Relaxed structures from a DFT study of these cases:
- Ni (Fm-3m)
- pseudomorphic Ni on Rh(100)

They can include metastable forms and reference structures, such as a clean host or a free molecule. Learned potentials proposed many of the starting structures, and made any amorphous part.

Whole layers (NiRh9, net moment 1 μB), relaxed in r2SCAN+rVV10 with the first 2 atoms held:
10
Lattice="2.6787 0 0 0 2.6787 0 0 0 37.2" pbc="T T F"
Rh 0 0 2
Rh 1.339 1.339 3.894
Rh 0 0 5.78
Rh 1.339 1.339 7.687
Rh 0 0 9.576
Rh 1.339 1.339 11.466
Rh 0 0 13.368
Rh 1.339 1.339 15.254
Rh 0 0 17.176
Ni 1.339 1.339 18.797

Whole layers (NiRh9, net moment 0.6 μB), relaxed in PBEsol with the first 2 atoms held:
10
Lattice="2.673 0 0 0 2.673 0 0 0 37.1215" pbc="T T F"
Rh 0 0 1.996
Rh 1.337 1.337 3.886
Rh 0 0 5.766
Rh 1.337 1.337 7.669
Rh 0 0 9.555
Rh 1.337 1.337 11.438
Rh 0 0 13.333
Rh 1.337 1.337 15.228
Rh 0 0 17.115
Ni 1.337 1.337 18.742

Whole layers (NiRh9, net moment 0.8 μB), relaxed in rev-vdW-DF2 with the first 2 atoms held:
10
Lattice="2.6953 0 0 0 2.6953 0 0 0 37.4306" pbc="T T F"
Rh 0 0 2.012
Rh 1.348 1.348 3.918
Rh 0 0 5.814
Rh 1.348 1.348 7.734
Rh 0 0 9.635
Rh 1.348 1.348 11.535
Rh 0 0 13.445
Rh 1.348 1.348 15.356
Rh 0 0 17.26
Ni 1.348 1.348 18.911

Whole layers (NiRh9, net moment 1 μB), relaxed in RPBE with the first 2 atoms held:
10
Lattice="2.725 0 0 0 2.725 0 0 0 37.8443" pbc="T T F"
Rh 0 0 2.035
Rh 1.363 1.363 3.961
Rh 0 0 5.877
Rh 1.363 1.363 7.818
Rh 0 0 9.74
Rh 1.363 1.363 11.661
Rh 0 0 13.594
Rh 1.363 1.363 15.522
Rh 0 0 17.453
Ni 1.363 1.363 19.128

Whole layers (Ni2Rh9, net moment 1.6 μB), relaxed in r2SCAN+rVV10 with the first 2 atoms held:
11
Lattice="2.6787 0 0 0 2.6787 0 0 0 37.2" pbc="T T F"
Rh 0 0 2
Rh 1.339 1.339 3.894
Rh 0 0 5.78
Rh 1.339 1.339 7.687
Rh 0 0 9.575
Rh 1.339 1.339 11.466
Rh 0 0 13.368
Rh 1.339 1.339 15.259
Rh 0 0 17.141
Ni 1.339 1.339 18.902
Ni 0 0 20.332

Whole layers (Ni2Rh9, net moment 1.4 μB), relaxed in PBEsol with the first 2 atoms held:
11
Lattice="2.673 0 0 0 2.673 0 0 0 37.1215" pbc="T T F"
Rh 0 0 1.996
Rh 1.337 1.337 3.886
Rh 0 0 5.766
Rh 1.337 1.337 7.669
Rh 0 0 9.554
Rh 1.337 1.337 11.439
Rh 0 0 13.334
Rh 1.337 1.337 15.226
Rh 0 0 17.098
Ni 1.337 1.337 18.843
Ni 0 0 20.296

Whole layers (Ni2Rh9, net moment 1.4 μB), relaxed in rev-vdW-DF2 with the first 2 atoms held:
11
Lattice="2.6953 0 0 0 2.6953 0 0 0 37.4306" pbc="T T F"
Rh 0 0 2.012
Rh 1.348 1.348 3.918
Rh 0 0 5.814
Rh 1.348 1.348 7.732
Rh 0 0 9.633
Rh 1.348 1.348 11.534
Rh 0 0 13.445
Rh 1.348 1.348 15.352
Rh 0 0 17.241
Ni 1.348 1.348 19.002
Ni 0 0 20.478

Whole layers (Ni2Rh9, net moment 1.6 μB), relaxed in RPBE with the first 2 atoms held:
11
Lattice="2.725 0 0 0 2.725 0 0 0 37.8443" pbc="T T F"
Rh 0 0 2.035
Rh 1.363 1.363 3.961
Rh 0 0 5.877
Rh 1.363 1.363 7.816
Rh 0 0 9.737
Rh 1.363 1.363 11.659
Rh 0 0 13.592
Rh 1.363 1.363 15.518
Rh 0 0 17.428
Ni 1.363 1.363 19.226
Ni 0 0 20.734

Whole layers (Ni3Rh9, net moment 2.9 μB), relaxed in r2SCAN+rVV10 with the first 2 atoms held:
12
Lattice="2.6787 0 0 0 2.6787 0 0 0 37.2" pbc="T T F"
Rh 0 0 2
Rh 1.339 1.339 3.894
Rh 2.678 2.678 5.78
Rh 1.339 1.339 7.687
Rh 2.677 2.677 9.575
Rh 1.338 1.338 11.465
Rh 2.677 2.677 13.368
Rh 1.338 1.338 15.259
Rh 2.677 2.677 17.146
Ni 1.337 1.337 18.875
Ni 2.677 2.677 20.445
Ni 1.337 1.337 21.859

Whole layers (Ni3Rh9, net moment 1.9 μB), relaxed in PBEsol with the first 2 atoms held:
12
Lattice="2.673 0 0 0 2.673 0 0 0 37.1215" pbc="T T F"
Rh 0 0 1.996
Rh 1.337 1.337 3.886
Rh 0 0 5.767
Rh 1.337 1.337 7.67
Rh 0 0 9.554
Rh 1.337 1.337 11.439
Rh 0 0 13.336
Rh 1.337 1.337 15.227
Rh 0 0 17.1
Ni 1.337 1.337 18.813
Ni 0 0 20.354
Ni 1.337 1.337 21.783

Whole layers (Ni3Rh9, net moment 1.9 μB), relaxed in rev-vdW-DF2 with the first 2 atoms held:
12
Lattice="2.6953 0 0 0 2.6953 0 0 0 37.4306" pbc="T T F"
Rh 0 0 2.012
Rh 1.348 1.348 3.918
Rh 0 0 5.815
Rh 1.347 1.347 7.734
Rh 2.695 2.695 9.634
Rh 1.347 1.347 11.535
Rh 2.695 2.695 13.449
Rh 1.347 1.347 15.355
Rh 2.695 2.695 17.244
Ni 1.347 1.347 18.977
Ni 2.695 2.695 20.538
Ni 1.347 1.347 21.99

Whole layers (Ni3Rh9, net moment 2.3 μB), relaxed in RPBE with the first 2 atoms held:
12
Lattice="2.725 0 0 0 2.725 0 0 0 37.8443" pbc="T T F"
Rh 0 0 2.035
Rh 1.363 1.363 3.961
Rh 0 0 5.877
Rh 1.363 1.363 7.818
Rh 0 0 9.739
Rh 1.363 1.363 11.661
Rh 0.001 0.001 13.596
Rh 1.363 1.363 15.522
Rh 0.001 0.001 17.433
Ni 1.363 1.363 19.203
Ni 0.001 0.001 20.818
Ni 1.363 1.363 22.304

Whole layers (NiRh9, net moment 2.6 μB), relaxed in r2SCAN+rVV10 with the first 2 atoms held:
10
Lattice="2.6787 0 0 0 2.6787 0 0 0 37.2" pbc="T T F"
Rh 0 0 2
Rh 1.339 1.339 3.894
Rh 0 0 5.78
Rh 1.339 1.339 7.685
Rh 0 0 9.576
Rh 1.339 1.339 11.472
Rh 0 0 13.364
Rh 1.339 1.339 15.245
Ni 0 0 17.018
Rh 1.339 1.339 18.682

Whole layers (NiRh9), relaxed in PBEsol with the first 2 atoms held:
10
Lattice="2.673 0 0 0 2.673 0 0 0 37.1215" pbc="T T F"
Rh 0 0 1.996
Rh 1.337 1.337 3.886
Rh 0 0 5.767
Rh 1.337 1.337 7.669
Rh 0 0 9.556
Rh 1.337 1.337 11.442
Rh 0 0 13.335
Rh 1.337 1.337 15.216
Ni 0 0 16.942
Rh 1.337 1.337 18.597

Whole layers (NiRh9), relaxed in rev-vdW-DF2 with the first 2 atoms held:
10
Lattice="2.6953 0 0 0 2.6953 0 0 0 37.4306" pbc="T T F"
Rh 0 0 2.012
Rh 1.348 1.348 3.918
Rh 0 0 5.815
Rh 1.348 1.348 7.732
Rh 0 0 9.634
Rh 1.348 1.348 11.537
Rh 0 0 13.444
Rh 1.348 1.348 15.343
Ni 0 0 17.082
Rh 1.348 1.348 18.757

Whole layers (NiRh9, net moment 1.6 μB), relaxed in RPBE with the first 2 atoms held:
10
Lattice="2.725 0 0 0 2.725 0 0 0 37.8443" pbc="T T F"
Rh 0 0 2.035
Rh 1.363 1.363 3.961
Rh 0 0 5.878
Rh 1.363 1.363 7.816
Rh 0 0 9.739
Rh 1.363 1.363 11.665
Rh 0 0 13.594
Rh 1.363 1.363 15.503
Ni 0 0 17.305
Rh 1.363 1.363 19.012
